Relaxed crystal structures

Mn2AlO2F3 (P-4m2), relaxed in r2SCAN+U:
{"group": "P-4m2", "cell": {"a": 3.099, "c": 9.358}, "sites": [["Mn", "2g", 0, 0.5, 0.3141], ["Al", "1a", 0, 0, 0], ["O", "2g", 0, 0.5, 0.0967], ["F", "1c", 0.5, 0.5, 0.5], ["F", "2g", 0, 0.5, 0.7096]]}

Mn2AlO2F3 (Cc), relaxed in r2SCAN+U:
{"group": "Cc", "cell": {"a": 12.965, "b": 5.102, "c": 5.338, "beta": 98.65}, "sites": [["Al", "4a", 0.992, 0.7465, 0.024], ["Mn", "4a", 0.1018, 0.2553, 0.0888], ["Mn", "4a", 0.3289, 0.2815, 0.5652], ["O", "4a", 0.9669, 0.0369, 0.2235], ["O", "4a", 0.0279, 0.5255, 0.3005], ["F", "4a", 0.1399, 0.141, 0.5535], ["F", "4a", 0.2487, 0.5888, 0.7311], ["F", "4a", 0.354, 0.1186, 0.9514]]}

Mn2AlO2F3 (Cm), relaxed in r2SCAN+U:
{"group": "Cm", "cell": {"a": 9.891, "b": 6.144, "c": 24.955, "beta": 90.81}, "sites": [["Mn", "2a", 0, 0, 0], ["Mn", "2a", 0.0024, 0, 0.8042], ["Mn", "2a", 0.0094, 0, 0.2024], ["Mn", "2a", 0.3023, 0, 0.7524], ["Mn", "2a", 0.3206, 0, 0.6158], ["Mn", "2a", 0.5054, 0, 0.9996], ["Mn", "2a", 0.5091, 0, 0.2029], ["Mn", "2a", 0.6387, 0, 0.7834], ["Mn", "2a", 0.6417, 0, 0.5653], ["Mn", "2a", 0.6647, 0, 0.4282], ["Mn", "4b", 0.2493, 0.2452, 0.899], ["Mn", "4b", 0.2568, 0.2494, 0.1012], ["Mn", "4b", 0.2645, 0.2494, 0.3036], ["Al", "2a", 0.151, 0, 0.4973], ["Al", "2a", 0.3301, 0, 0.4089], ["Al", "2a", 0.8129, 0, 0.6855], ["Al", "2a", 0.9824, 0, 0.5916], ["Al", "4b", 0.0636, 0.2522, 0.6844], ["Al", "4b", 0.4062, 0.2579, 0.4975], ["O", "2a", 0.1279, 0, 0.6455], ["O", "2a", 0.3215, 0, 0.5366], ["O", "2a", 0.4745, 0, 0.4581], ["O", "2a", 0.4886, 0, 0.7265], ["O", "2a", 0.6439, 0, 0.6486], ["O", "2a", 0.8355, 0, 0.5431], ["O", "2a", 0.9801, 0, 0.7276], ["O", "2a", 0.9838, 0, 0.4629], ["O", "4b", 0.059, 0.2101, 0.5453], ["O", "4b", 0.2206, 0.2799, 0.7296], ["O", "4b", 0.2481, 0.2108, 0.4542], ["O", "4b", 0.4067, 0.2906, 0.6432], ["F", "2a", 0.1556, 0, 0.9416], ["F", "2a", 0.1596, 0, 0.1415], ["F", "2a", 0.1874, 0, 0.3557], ["F", "2a", 0.3099, 0, 0.8441], ["F", "2a", 0.349, 0, 0.0554], ["F", "2a", 0.3487, 0, 0.2559], ["F", "2a", 0.66, 0, 0.1417], ["F", "2a", 0.6644, 0, 0.9421], ["F", "2a", 0.6713, 0, 0.3443], ["F", "2a", 0.8236, 0, 0.8479], ["F", "2a", 0.8458, 0, 0.0554], ["F", "2a", 0.8563, 0, 0.2587], ["F", "4b", 0.0824, 0.2612, 0.8438], ["F", "4b", 0.1007, 0.2483, 0.0407], ["F", "4b", 0.1073, 0.2495, 0.2439], ["F", "4b", 0.4001, 0.2072, 0.3656], ["F", "4b", 0.4153, 0.2501, 0.157], ["F", "4b", 0.4123, 0.2479, 0.9525]]}

Mn2AlO2F3 (Cm), relaxed in r2SCAN+U:
{"group": "Cm", "cell": {"a": 9.789, "b": 6.176, "c": 24.895, "beta": 95.36}, "sites": [["Mn", "2a", 0.1358, 0, 0.9936], ["Mn", "2a", 0.6436, 0, -0.0017], ["Mn", "2a", 0.1926, 0, 0.2039], ["Mn", "2a", 0.6837, 0, 0.201], ["Mn", "4b", 0.4141, 0.2505, 0.0992], ["Mn", "4b", 0.4634, 0.2498, 0.3058], ["Mn", "4b", 0.366, 0.2566, 0.8926], ["Mn", "2a", 0.0962, 0, 0.8099], ["Mn", "2a", 0.4299, 0, 0.7584], ["Mn", "2a", 0.4281, 0, 0.6203], ["Mn", "2a", 0.7361, 0, 0.5671], ["Mn", "2a", 0.2193, 0, 0.3996], ["Mn", "2a", 0.751, 0, 0.4177], ["Al", "2a", 0.7741, 0, 0.7835], ["Al", "2a", 0.242, 0, 0.5052], ["Al", "2a", 0.9303, 0, 0.6897], ["Al", "2a", 0.083, 0, 0.596], ["Al", "4b", 0.1803, 0.2502, 0.6898], ["Al", "4b", 0.485, 0.2613, 0.5002], ["O", "2a", 0.2411, 0, 0.6506], ["O", "2a", 0.421, 0, 0.5404], ["O", "2a", 0.6189, 0, 0.7334], ["O", "2a", 0.7526, 0, 0.6525], ["O", "2a", 0.9291, 0, 0.5459], ["O", "2a", 0.1074, 0, 0.7309], ["O", "2a", 0.0659, 0, 0.4634], ["O", "2a", 0.915, 0, 0.8389], ["O", "4b", 0.1512, 0.2063, 0.5494], ["O", "4b", 0.3443, 0.2916, 0.737], ["O", "4b", 0.3178, 0.223, 0.4614], ["O", "4b", 0.5151, 0.2908, 0.6474], ["F", "2a", 0.5681, 0, 0.4673], ["F", "2a", 0.2492, 0, 0.9214], ["F", "2a", 0.3188, 0, 0.1372], ["F", "2a", 0.3569, 0, 0.3391], ["F", "2a", 0.4225, 0, 0.8426], ["F", "2a", 0.5098, 0, 0.0583], ["F", "2a", 0.5463, 0, 0.2599], ["F", "2a", 0.8094, 0, 0.1336], ["F", "2a", 0.7751, 0, 0.9356], ["F", "2a", 0.881, 0, 0.3491], ["F", "2a", 0.0026, 0, 0.0549], ["F", "2a", 0.0593, 0, 0.2649], ["F", "4b", 0.1928, 0.2916, 0.8262], ["F", "4b", 0.2564, 0.2406, 0.0322], ["F", "4b", 0.3041, 0.2575, 0.2393], ["F", "4b", 0.6301, 0.2246, 0.3637], ["F", "4b", 0.5762, 0.2569, 0.1599], ["F", "4b", 0.5278, 0.2421, 0.9528]]}

Mn2AlO2F3 (Pnma), relaxed in r2SCAN+U:
{"group": "Pbnm", "cell": {"a": 4.851, "b": 10.254, "c": 15.049}, "sites": [["Al", "4c", 1.0159, 0.1734, 0.25], ["Al", "4c", 0.4437, 0.9987, 0.25], ["Mn", "8d", 1.0059, 0.9056, 0.3538], ["Mn", "8d", 0.0075, 0.6343, 0.4429], ["O", "4c", 0.7986, 1.0108, 0.25], ["O", "4c", 0.307, 0.8368, 0.25], ["O", "8d", 0.2531, 0.0813, 0.3345], ["F", "8d", 0.7706, 0.2316, 0.3378], ["F", "8d", 0.1995, 0.8128, 0.4617], ["F", "8d", 0.707, 0.9561, 0.4472]]}

Mn2AlO2F3 (P-1), relaxed in r2SCAN+U:
{"group": "P-1", "cell": {"a": 4.829, "b": 13.736, "c": 5.879, "alpha": 78.91, "beta": 90.01, "gamma": 90.55}, "sites": [["Al", "1a", 0, 0, 0], ["Al", "1b", 0, 0, 0.5], ["Al", "2i", 0.4323, 0.061, 0.2221], ["Mn", "2i", 0.002, 0.2046, 0.1509], ["Mn", "2i", 0.4828, 0.1813, 0.6671], ["Mn", "2i", -0.0124, 0.3947, 0.3998], ["Mn", "2i", 0.4946, 0.3996, 0.8817], ["O", "2i", 0.7913, 0.0584, 0.224], ["O", "2i", 0.7762, 0.0506, 0.7282], ["O", "2i", 0.2519, 0.1102, 0.9655], ["O", "2i", 0.2551, 0.1103, 0.4347], ["F", "2i", 0.7019, 0.2604, 0.9098], ["F", "2i", 0.7666, 0.2585, 0.4104], ["F", "2i", 0.2112, 0.3375, 0.1424], ["F", "2i", 0.272, 0.3252, 0.6489], ["F", "2i", 0.7091, 0.4619, 0.1413], ["F", "2i", 0.7846, 0.4675, 0.6368]]}

Mn2AlO2F3 (P21), relaxed in r2SCAN+U:
{"group": "P2_1", "cell": {"a": 5.895, "b": 4.824, "c": 26.99, "beta": 91.44}, "sites": [["Al", "2a", 0.0101, 0, 0.0959], ["Al", "2a", 0.5133, 0.0006, 0.0963], ["Al", "2a", 0.264, 0.4298, 0.1275], ["Al", "2a", 0.7577, 0.5726, 0.0649], ["Mn", "2a", 0.2518, 0.5138, 0.0096], ["Mn", "2a", 0.2678, -0.0065, 0.1984], ["Mn", "2a", 0.7704, 0.4775, 0.1866], ["Mn", "2a", 0.609, 0.977, 0.2942], ["Mn", "2a", 0.0943, 0.482, 0.2952], ["Mn", "2a", 0.9247, -0.0139, 0.3982], ["Mn", "2a", 0.426, 0.4853, 0.3966], ["Mn", "2a", 0.2518, -0.0157, 0.4999], ["O", "2a", 0.2653, 0.7889, 0.1254], ["O", "2a", 0.7651, 0.7751, 0.1212], ["O", "2a", 0.0326, 0.2469, 0.1514], ["O", "2a", 0.5019, 0.2512, 0.1517], ["O", "2a", 0.7579, 0.2127, 0.0667], ["O", "2a", 0.2587, 0.2245, 0.0715], ["O", "2a", 0.9905, 0.7521, 0.0409], ["O", "2a", 0.5198, 0.7528, 0.0411], ["F", "2a", 0.055, 0.6904, 0.2256], ["F", "2a", 0.5542, 0.7593, 0.2257], ["F", "2a", 0.3216, 0.1966, 0.2653], ["F", "2a", 0.8209, 0.2644, 0.259], ["F", "2a", 0.3856, 0.6917, 0.327], ["F", "2a", 0.8886, 0.7754, 0.3285], ["F", "2a", 0.1353, 0.2811, 0.3654], ["F", "2a", 0.6399, 0.1906, 0.364], ["F", "2a", 0.713, 0.6886, 0.43], ["F", "2a", 0.2148, 0.7814, 0.4297], ["F", "2a", 0.4614, 0.2808, 0.467], ["F", "2a", 0.9609, 0.1875, 0.4682]]}

Mn2AlO2F3 (Pc), relaxed in r2SCAN+U:
{"group": "Pc", "cell": {"a": 13.526, "b": 5.768, "c": 10.366, "beta": 112.33}, "sites": [["Al", "2a", 0.083, 0.7376, 0.208], ["Al", "2a", 0.0763, -0.0076, 0.4407], ["Al", "2a", 0.0702, 0.4937, 0.4565], ["Al", "2a", 0.2648, 0.7478, 0.4587], ["Mn", "2a", 0.2123, 0.2417, 0.2604], ["Mn", "2a", 0.3093, 0.6933, 0.1421], ["Mn", "2a", 0.479, 0.1889, 0.2263], ["Mn", "2a", 0.4794, 0.5033, 0.486], ["Mn", "2a", 0.6835, 0.6764, 0.3335], ["Mn", "2a", 0.6805, 0.0187, 0.5775], ["Mn", "2a", 0.8723, 0.2022, 0.431], ["Mn", "2a", 0.8951, 0.5473, 0.6784], ["O", "2a", 0.0028, 0.7337, 0.327], ["O", "2a", -0.0061, 0.2425, 0.3473], ["O", "2a", -0.006, 0.541, 0.0754], ["O", "2a", 0.154, 0.7591, 0.0751], ["O", "2a", 0.1677, 0.2567, 0.0517], ["O", "2a", 0.1674, 0.9626, 0.3392], ["O", "2a", 0.1752, 0.5263, 0.3414], ["O", "2a", 0.3721, 0.5674, 0.5796], ["F", "2a", 0.0048, 0.0065, 0.0731], ["F", "2a", 0.3809, 0.2546, 0.3418], ["F", "2a", 0.3533, 0.7657, 0.3523], ["F", "2a", 0.3478, 0.9988, 0.5691], ["F", "2a", 0.575, 0.7704, 0.6098], ["F", "2a", 0.5812, 0.2628, 0.6218], ["F", "2a", 0.5816, -0.0426, 0.3647], ["F", "2a", 0.565, 0.4684, 0.356], ["F", "2a", 0.7799, 0.2758, 0.5465], ["F", "2a", 0.778, 0.7681, 0.5393], ["F", "2a", 0.7665, 0.034, 0.7931], ["F", "2a", 0.7864, 0.539, 0.7887]]}

Mn2AlO2F3 (P-1), relaxed in r2SCAN+U:
{"group": "P-1", "cell": {"a": 6.081, "b": 5.795, "c": 23.043, "alpha": 96.98, "beta": 97.27, "gamma": 90.29}, "sites": [["Al", "1a", 0, 0, 0], ["Al", "1d", 0.5, 0, 0], ["Al", "2i", 0.294, 0.2882, 0.09], ["Al", "2i", 0.2889, 0.7862, 0.0842], ["Al", "2i", 0.0991, 0.5755, 0.1768], ["Mn", "2i", 0.7698, 0.5268, 0.0474], ["Mn", "2i", 0.8174, 0.0169, 0.1298], ["Mn", "2i", 0.6018, 0.5807, 0.1804], ["Mn", "2i", 0.3949, 0.3146, 0.2648], ["Mn", "2i", 0.9062, 0.8477, 0.2816], ["Mn", "2i", 0.1998, 0.1976, 0.3882], ["Mn", "2i", 0.6983, 0.1861, 0.3863], ["Mn", "1f", 0.5, 0, 0.5], ["Mn", "1g", 0, 0.5, 0.5], ["O", "2i", 0.2523, 0.2148, 0.0047], ["O", "2i", 0.2497, 0.7862, 0.0021], ["O", "2i", 0.0786, 0.0329, 0.0826], ["O", "2i", 0.5042, 0.0347, 0.0842], ["O", "2i", 0.0831, 0.5451, 0.0939], ["O", "2i", 0.4913, 0.5443, 0.088], ["O", "2i", 0.3226, 0.358, 0.1736], ["O", "2i", 0.8806, 0.7881, 0.1871], ["F", "2i", 0.3117, 0.8201, 0.1698], ["F", "2i", 0.883, 0.3441, 0.1763], ["F", "2i", 0.149, 0.117, 0.293], ["F", "2i", 0.6496, 0.0929, 0.2904], ["F", "2i", 0.1617, 0.6026, 0.2575], ["F", "2i", 0.6559, 0.581, 0.2719], ["F", "2i", 0.4403, 0.4007, 0.3619], ["F", "2i", 0.9457, 0.9416, 0.3745], ["F", "2i", 0.4537, 0.9616, 0.4064], ["F", "2i", 0.9547, 0.439, 0.4048], ["F", "2i", 0.2455, 0.2472, 0.4829], ["F", "2i", 0.7433, 0.2396, 0.4817]]}

Mn2AlO2F3 (Pca21), relaxed in r2SCAN+U:
{"group": "Pca2_1", "cell": {"a": 5.657, "b": 26.04, "c": 5.004}, "sites": [["Mn", "4a", 0.0564, 0.0508, 0.0003], ["Mn", "4a", 0.0572, 0.8486, 0.0013], ["Mn", "4a", 0.0607, 0.2527, -0.0004], ["Mn", "4a", 0.0615, 0.4495, 0.6975], ["Al", "4a", 0.124, 0.3511, 0.3489], ["Al", "4a", 0.1301, 0.6489, 0.3489], ["O", "4a", 0.1199, 0.6122, 0.0212], ["O", "4a", 0.1199, 0.6856, 0.6767], ["O", "4a", 0.1312, 0.3115, 0.6926], ["O", "4a", 0.1312, 0.3906, 0.005], ["F", "4a", 0.1535, 0.4938, 0.3623], ["F", "4a", 0.1547, 0.0053, 0.3304], ["F", "4a", 0.1523, 0.8038, 0.3345], ["F", "4a", 0.1612, 0.8956, 0.6807], ["F", "4a", 0.1556, 0.2078, 0.3323], ["F", "4a", 0.1614, 0.0976, 0.679]]}
